Relaxed structures: Fm-3m TaN(100) on R3m InGaZnO4(11-20)

10 cells of TaN(100) on 2 of InGaZnO4(11-20), with [010] along [1-10-1]; the film is strained by +2.7% and −0.6% in the plane and −0.1% along its normal. The learned potential PET-MAD placed the film on the substrate, for up to three pairs of terminations. DFT then relaxed up to 6 Å on each side of the interface, with the rest of the substrate held and the rest of the film rigid, and the same atoms of each slab alone.

The interface (22 Ga, 22 In, 60 N, 88 O, 60 Ta and 22 Zn atoms), relaxed in r2SCAN+rVV10:
274
Lattice="1.911 8.5737 0 -11.4659 0 0 0 0 43.2" pbc="T T F"
O -7.577 4.18 6.582
O -1.844 4.18 6.582
O -7.63 7.833 6.611
O -1.897 7.833 6.611
O -5.42 2.14 6.692
O 0.313 2.14 6.692
O -9.683 5.733 6.724
O -3.95 5.733 6.724
In -9.531 3.436 6.839
In -3.798 3.436 6.839
Ga -7.837 6.018 6.853
Ga -2.104 6.018 6.853
Zn -11.1 0.28 6.951
Zn -5.367 0.28 6.951
O -4.706 8.067 8.22
O 1.027 8.067 8.22
Zn -6.638 8.566 8.234
Zn -0.905 8.566 8.234
O -8.553 2 8.252
O -2.82 2 8.252
In -6.665 3.05 8.253
In -0.932 3.05 8.253
Ga -4.809 6.088 8.334
Ga 0.924 6.088 8.334
O -6.696 6.097 8.397
O -0.963 6.097 8.397
O -4.853 4.138 8.566
O 0.88 4.138 8.566
O -7.597 8.072 9.946
O -1.864 8.072 9.946
O -5.755 1.94 9.982
O -0.022 1.94 9.982
In -9.554 2.963 10.009
In -3.821 2.963 10.009
O -7.678 4.095 9.976
O -1.945 4.095 9.976
Ga -7.65 6.053 10.013
Ga -1.917 6.053 10.013
O -9.55 6.177 9.991
O -3.817 6.177 9.991
Zn -9.534 8.552 10.002
Zn -3.801 8.552 10.002
Zn -8.599 0.006 11.638
Zn -2.867 0.006 11.638
O -8.599 1.974 11.638
O -2.867 1.974 11.638
In -6.688 3.033 11.638
In -0.956 3.033 11.638
O -10.51 4.107 11.638
O -4.777 4.107 11.638
O -6.688 6.074 11.638
Ga -4.777 6.055 11.638
O -0.956 6.074 11.638
Ga 0.956 6.055 11.638
O -4.777 8.024 11.638
O 0.956 8.024 11.638
Zn -5.733 0.006 13.293
Zn 0 0.006 13.293
O -5.733 1.974 13.293
O 0 1.974 13.293
In -9.555 3.033 13.293
In -3.822 3.033 13.293
O -7.644 4.107 13.293
O -1.911 4.107 13.293
O -9.555 6.074 13.293
Ga -7.644 6.055 13.293
O -3.822 6.074 13.293
Ga -1.911 6.055 13.293
O -7.644 8.024 13.293
O -1.911 8.024 13.293
Zn -8.599 0.006 14.948
Zn -2.867 0.006 14.948
O -8.599 1.974 14.948
O -2.867 1.974 14.948
In -6.688 3.033 14.948
In -0.956 3.033 14.948
O -10.51 4.107 14.948
O -4.777 4.107 14.948
O -6.688 6.074 14.948
Ga -4.777 6.055 14.948
O -0.956 6.074 14.948
Ga 0.956 6.055 14.948
O -4.777 8.024 14.948
O 0.956 8.024 14.948
Zn -5.733 0.006 16.603
Zn 0 0.006 16.603
O -5.733 1.974 16.603
O 0 1.974 16.603
In -9.555 3.033 16.603
In -3.822 3.033 16.603
O -7.644 4.107 16.603
O -1.911 4.107 16.603
O -9.555 6.074 16.603
Ga -7.644 6.055 16.603
O -3.822 6.074 16.603
Ga -1.911 6.055 16.603
O -7.644 8.024 16.603
O -1.911 8.024 16.603
Zn -8.599 0.006 18.258
Zn -2.867 0.006 18.258
O -8.599 1.974 18.258
O -2.867 1.974 18.258
In -6.688 3.033 18.258
In -0.956 3.033 18.258
O -10.51 4.107 18.258
O -4.777 4.107 18.258
O -6.688 6.074 18.258
Ga -4.777 6.055 18.258
O -0.956 6.074 18.258
Ga 0.956 6.055 18.258
O -4.777 8.024 18.258
O 0.956 8.024 18.258
Zn -11.448 0.022 19.857
Zn -5.733 0.036 19.889
O -0.005 1.962 19.919
In -9.525 3.012 19.867
In -3.817 3.052 19.88
O -1.915 4.098 19.932
O -9.543 6.007 19.893
Ga -1.938 6.047 19.897
Ga -7.641 6.053 19.872
O -3.836 6.139 19.928
O -7.661 8.048 19.899
O -1.908 8.038 19.938
O -5.713 2.005 19.984
O -7.6 4.099 20.027
O 0.937 7.947 21.443
Zn -2.795 0.073 21.496
O -8.492 1.887 21.5
O -10.565 3.988 21.485
O -4.747 4.216 21.529
O -0.991 6.021 21.548
Ga 0.889 5.958 21.487
O -6.68 6.248 21.486
O -2.865 2.03 21.59
In -0.955 2.958 21.608
Ga -4.752 6.141 21.636
Zn -6.681 8.484 21.596
In -6.613 3.025 21.718
O -4.7 8.101 21.654
Ga -7.845 5.951 23
Zn -5.37 0.03 23.081
In -9.605 2.861 23.05
In -3.737 3.303 23.112
O -9.738 5.919 23.147
Zn 1.749 8.315 23.13
O -0.108 1.712 23.308
O -5.395 1.998 23.318
O -1.793 4.147 23.34
Ga -1.778 6.114 23.256
O -3.679 6.267 23.267
O -1.47 8.057 23.314
O -7.799 7.785 23.385
O -6.765 4.547 23.455
N -2.622 1.879 25.17
N -4.239 4.242 25.179
N -5.945 6.954 25.224
N 1.162 7.97 25.182
N -3.364 8.537 25.228
N -1.505 6.13 25.281
Ta -0.342 1.547 25.419
N 0.269 3.702 25.401
Ta -1.143 8.4 25.403
N -9.562 1.038 25.517
Ta -4.992 2.169 25.523
N -7.079 2.662 25.512
Ta -1.828 3.844 25.457
Ta -6.432 4.783 25.468
N -8.531 5.334 25.46
Ta 0.853 5.845 25.503
Ta -3.958 6.386 25.451
Ta -7.955 7.516 25.538
Ta -7.354 0.498 25.651
Ta -9.169 3.147 25.675
Ta -2.574 1.837 27.431
Ta -4.291 4.477 27.44
Ta 1.081 7.754 27.45
Ta -5.191 0.194 27.481
Ta -1.709 6.145 27.48
Ta -5.943 6.954 27.522
Ta -6.772 2.683 27.647
Ta 0.167 3.458 27.61
Ta -8.845 5.394 27.591
N -7.481 0.607 27.72
Ta -9.801 1.156 27.664
N -0.49 1.335 27.68
N -2.036 3.977 27.651
N -6.539 4.875 27.694
N 0.421 5.647 27.7
N -3.799 6.641 27.714
N -8.116 7.481 27.72
N -1.085 8.259 27.655
N -4.618 2.336 27.758
N -8.969 3.191 27.821
N -5.125 0.161 29.703
N -2.446 1.889 29.673
N -4.199 4.453 29.689
N -1.511 6.189 29.654
N -5.854 7.038 29.715
N 1.194 7.893 29.691
N -9.533 1.022 29.791
N -6.793 2.757 29.802
N 0.224 3.629 29.776
N -8.598 5.319 29.761
Ta -7.316 0.603 29.937
Ta -0.277 1.466 29.887
Ta -8.994 3.168 29.947
Ta -1.979 4.053 29.928
Ta -6.377 4.914 29.936
Ta 0.68 5.786 29.919
Ta -3.662 6.58 29.943
Ta -8.049 7.43 29.926
Ta -0.987 8.323 29.941
Ta -4.584 2.288 29.959
Ta -5.51 0.085 31.927
Ta -9.906 0.943 31.927
Ta -2.835 1.8 31.927
Ta -7.23 2.657 31.927
Ta -0.16 3.515 31.927
Ta -4.555 4.372 31.927
Ta -8.95 5.229 31.927
Ta -1.879 6.087 31.927
Ta -6.275 6.944 31.927
Ta 0.796 7.801 31.927
N -7.724 0.515 32.094
N -0.654 1.372 32.094
N -5.049 2.229 32.094
N -9.444 3.087 32.094
N -2.374 3.944 32.094
N -6.769 4.801 32.094
N 0.302 5.659 32.094
N -4.094 6.516 32.094
N -8.489 7.374 32.094
N -1.418 8.231 32.094
N -5.39 0.118 34.113
N -9.785 0.976 34.113
N -2.714 1.833 34.113
N -7.11 2.69 34.113
N -0.039 3.548 34.113
N -4.434 4.405 34.113
N -8.829 5.262 34.113
N -1.759 6.12 34.113
N -6.154 6.977 34.113
N 0.917 7.835 34.113
Ta -7.592 0.541 34.34
Ta -0.522 1.399 34.34
Ta -4.917 2.256 34.34
Ta -9.312 3.114 34.34
Ta -2.241 3.971 34.34
Ta -6.637 4.828 34.34
Ta 0.434 5.686 34.34
Ta -3.961 6.543 34.34
Ta -8.357 7.401 34.34
Ta -1.286 8.258 34.34
Ta -5.554 0.069 36.261
Ta -9.949 0.926 36.261
Ta -2.879 1.784 36.261
Ta -7.274 2.641 36.261
Ta -0.203 3.498 36.261
Ta -4.599 4.356 36.261
Ta -8.994 5.213 36.261
Ta -1.923 6.071 36.261
Ta -6.318 6.928 36.261
Ta 0.752 7.785 36.261
N -7.749 0.5 36.607
N -0.678 1.357 36.607
N -5.073 2.215 36.607
N -9.469 3.072 36.607
N -2.398 3.93 36.607
N -6.793 4.787 36.607
N 0.277 5.644 36.607
N -4.118 6.502 36.607
N -8.513 7.359 36.607
N -1.442 8.216 36.607

The strained slab of Fm-3m TaN(100) alone (60 N and 60 Ta atoms), relaxed in r2SCAN+rVV10:
120
Lattice="1.911 8.5737 0 -11.4659 0 0 0 0 25.6" pbc="T T F"
N 0.333 3.638 7.039
N -9.477 1.075 7.145
N 1.289 7.926 7.06
N -5.059 0.231 7.23
N -2.386 1.913 7.189
N -6.807 2.763 7.187
N -4.107 4.517 7.242
N -8.533 5.364 7.16
N -1.443 6.2 7.171
N -5.848 7.048 7.17
Ta -7.289 0.623 7.522
Ta -0.181 1.508 7.518
Ta -4.627 2.377 7.532
Ta -9.028 3.225 7.511
Ta -1.755 4.036 7.509
Ta -6.331 4.915 7.526
Ta 0.757 5.798 7.519
Ta -3.671 6.668 7.527
Ta -8.048 7.508 7.512
Ta -0.819 8.32 7.514
Ta 0.226 3.605 9.4
Ta 1.174 7.893 9.404
Ta -5.044 0.054 9.482
Ta -9.453 0.948 9.455
Ta -2.562 2.004 9.466
Ta -6.949 2.846 9.481
Ta -4.083 4.337 9.485
Ta -8.484 5.229 9.46
Ta -1.6 6.283 9.463
Ta -5.992 7.126 9.476
N -7.204 0.658 9.618
N -0.238 1.462 9.606
N -4.788 2.244 9.612
N -9.128 3.112 9.618
N -1.897 4.111 9.629
N -6.238 4.943 9.622
N 0.726 5.748 9.605
N -3.826 6.53 9.607
N -8.177 7.399 9.619
N -0.948 8.4 9.635
N -9.394 1.075 11.639
N -2.348 1.936 11.637
N -6.747 2.794 11.639
N 0.346 3.639 11.603
N -8.44 5.362 11.644
N -1.394 6.224 11.634
N -5.792 7.082 11.634
N 1.303 7.926 11.607
N -4.977 0.207 11.658
N -4.021 4.495 11.661
Ta -4.547 2.362 11.824
Ta -3.591 6.649 11.825
Ta -7.167 0.644 11.858
Ta -0.132 1.498 11.852
Ta -8.927 3.226 11.854
Ta -1.797 4.075 11.873
Ta -6.211 4.933 11.859
Ta 0.821 5.786 11.852
Ta -7.971 7.515 11.855
Ta -0.842 8.362 11.873
Ta -5.389 0.093 13.835
Ta -9.784 0.95 13.835
Ta -2.714 1.807 13.835
Ta -7.109 2.665 13.835
Ta -0.038 3.522 13.835
Ta -4.434 4.38 13.835
Ta -8.829 5.237 13.835
Ta -1.758 6.094 13.835
Ta -6.154 6.952 13.835
Ta 0.917 7.809 13.835
N -7.603 0.522 14.001
N -0.533 1.38 14.001
N -4.928 2.237 14.001
N -9.323 3.094 14.001
N -2.253 3.952 14.001
N -6.648 4.809 14.001
N 0.423 5.666 14.001
N -3.973 6.524 14.001
N -8.368 7.381 14.001
N -1.297 8.239 14.001
N -5.269 0.126 16.021
N -9.664 0.983 16.021
N -2.593 1.841 16.021
N -6.989 2.698 16.021
N 0.082 3.555 16.021
N -4.313 4.413 16.021
N -8.708 5.27 16.021
N -1.638 6.127 16.021
N -6.033 6.985 16.021
N 1.038 7.842 16.021
Ta -7.471 0.549 16.247
Ta -0.401 1.406 16.247
Ta -4.796 2.264 16.247
Ta -9.191 3.121 16.247
Ta -2.12 3.978 16.247
Ta -6.516 4.836 16.247
Ta 0.555 5.693 16.247
Ta -3.84 6.551 16.247
Ta -8.236 7.408 16.247
Ta -1.165 8.265 16.247
Ta -5.433 0.076 18.168
Ta -9.828 0.934 18.168
Ta -2.758 1.791 18.168
Ta -7.153 2.649 18.168
Ta -0.082 3.506 18.168
Ta -4.478 4.363 18.168
Ta -8.873 5.221 18.168
Ta -1.802 6.078 18.168
Ta -6.197 6.936 18.168
Ta 0.873 7.793 18.168
N -7.628 0.508 18.515
N -0.557 1.365 18.515
N -4.952 2.222 18.515
N -9.348 3.08 18.515
N -2.277 3.937 18.515
N -6.672 4.795 18.515
N 0.398 5.652 18.515
N -3.997 6.509 18.515
N -8.392 7.367 18.515
N -1.321 8.224 18.515
